Relaxed crystal structures

LiFe3O6 (R3), relaxed in r2SCAN:
{"group": "R3", "cell": {"a": 4.927, "c": 13.425}, "sites": [["Li", "3a", 0, 0, 0.13], ["Fe", "3a", 0, 0, 0.3408], ["Fe", "3a", 0, 0, 0.6361], ["Fe", "3a", 0, 0, 0.847], ["O", "9b", 0.3116, 0.0122, 0.2463], ["O", "9b", 0.7143, 0.044, 0.7376]]}

LiFe3O6 (R3), relaxed in PBE+U:
{"group": "R3", "cell": {"a": 5.032, "c": 13.776}, "sites": [["Li", "3a", 0, 0, 0.13], ["Fe", "3a", 0, 0, 0.3487], ["Fe", "3a", 0, 0, 0.6568], ["Fe", "3a", 0, 0, 0.8587], ["O", "9b", 0.316, -0.0209, 0.2562], ["O", "9b", 0.7226, 0.0194, 0.7476]]}

BaFeO3 (R3m), relaxed in r2SCAN:
{"group": "R3m", "cell": {"a": 5.693, "c": 20.743}, "sites": [["Ba", "3a", 0, 0, 0], ["Ba", "3a", 0, 0, 0.2178], ["Ba", "3a", 0, 0, 0.7841], ["Fe", "3a", 0, 0, 0.3839], ["Fe", "3a", 0, 0, 0.4988], ["Fe", "3a", 0, 0, 0.622], ["O", "9b", 0.1617, 0.8383, 0.334], ["O", "9b", 0.8505, 0.1495, 0.4414], ["O", "9b", 0.1479, 0.8521, 0.5527]]}

CaCoFe2O6 (C2), relaxed in r2SCAN:
{"group": "C2", "cell": {"a": 5.09, "b": 8.542, "c": 5.795, "beta": 107.45}, "sites": [["Ca", "2b", 0, 0.5, 0.5], ["Fe", "2a", 0, 0.0104, 0], ["Co", "2a", 0, 0.3409, 0], ["Fe", "2a", 0, 0.6713, 0], ["O", "4c", 0.2879, -0.0001, 0.8051], ["O", "4c", 0.2655, 0.3501, 0.8267], ["O", "4c", 0.2851, 0.6671, 0.8154]]}

Ca2Co3Fe2O10 (C2), relaxed in r2SCAN:
{"group": "C2", "cell": {"a": 4.871, "b": 14.347, "c": 5.679, "beta": 105.87}, "sites": [["Ca", "2b", 0, 0.114, 0.5], ["Ca", "2b", 0, 0.8815, 0.5], ["Fe", "2a", 0, -0.0039, 0], ["Fe", "2a", 0, 0.2016, 0], ["Co", "2a", 0, 0.398, 0], ["Co", "2a", 0, 0.5954, 0], ["Co", "2a", 0, 0.7967, 0], ["O", "4c", 0.2658, -0.0032, 0.8093], ["O", "4c", 0.2882, 0.1951, 0.8134], ["O", "4c", 0.2793, 0.397, 0.8211], ["O", "4c", 0.2751, 0.5895, 0.8142], ["O", "4c", 0.2705, 0.8024, 0.8134]]}

Ca2Co3Fe2O10 (P1), relaxed in r2SCAN:
{"group": "P1", "cell": {"a": 4.893, "b": 7.501, "c": 5.724, "alpha": 96.97, "beta": 73.81, "gamma": 109.1}, "sites": [["Ca", "1a", 0.813, 0.984, 0.5], ["Ca", "1a", 0.3997, 0.426, 0.5027], ["Fe", "1a", 0.0188, 0.0084, -0.0258], ["Fe", "1a", 0.3939, 0.7956, 0.0142], ["Co", "1a", 0.1908, 0.3997, 0.0174], ["Co", "1a", 0.5972, 0.2008, 0.007], ["Co", "1a", 0.7949, 0.5975, 0.0015], ["O", "1a", 0.6032, 1.0024, 0.1879], ["O", "1a", 0.8006, 0.4048, 0.1848], ["O", "1a", 0.013, 0.7984, 0.184], ["O", "1a", 0.2086, 0.2071, 0.207], ["O", "1a", 0.4056, 0.6023, 0.1914], ["O", "1a", 0.4122, 0.9899, 0.8159], ["O", "1a", 0.5747, 0.3924, 0.8336], ["O", "1a", 0.7633, 0.7866, 0.8138], ["O", "1a", 0.9931, 0.2085, 0.801], ["O", "1a", 0.1866, 0.5914, 0.8343]]}

Ca2Co3Fe2O10 (P1), relaxed in PBE+U:
{"group": "P1", "cell": {"a": 4.97, "b": 7.65, "c": 5.768, "alpha": 96.52, "beta": 73.12, "gamma": 108.91}, "sites": [["Ca", "1a", 0.813, 0.984, 0.5], ["Ca", "1a", 0.4029, 0.4124, 0.486], ["Fe", "1a", 0.015, -0.0019, -0.0258], ["Fe", "1a", 0.392, 0.7858, 0.0107], ["Co", "1a", 0.1997, 0.3948, -0.0001], ["Co", "1a", 0.608, 0.2008, -0.0111], ["Co", "1a", 0.8045, 0.594, -0.0171], ["O", "1a", 0.6429, 0.0107, 0.1684], ["O", "1a", 0.8075, 0.4008, 0.1676], ["O", "1a", -0.011, 0.8051, 0.1722], ["O", "1a", 0.2096, 0.1956, 0.181], ["O", "1a", 0.4128, 0.587, 0.184], ["O", "1a", 0.397, 1.001, 0.8042], ["O", "1a", 0.589, 0.3916, 0.8139], ["O", "1a", 0.8131, 0.7998, 0.7961], ["O", "1a", 1.0045, 0.1977, 0.7957], ["O", "1a", 0.1961, 0.583, 0.8074]]}
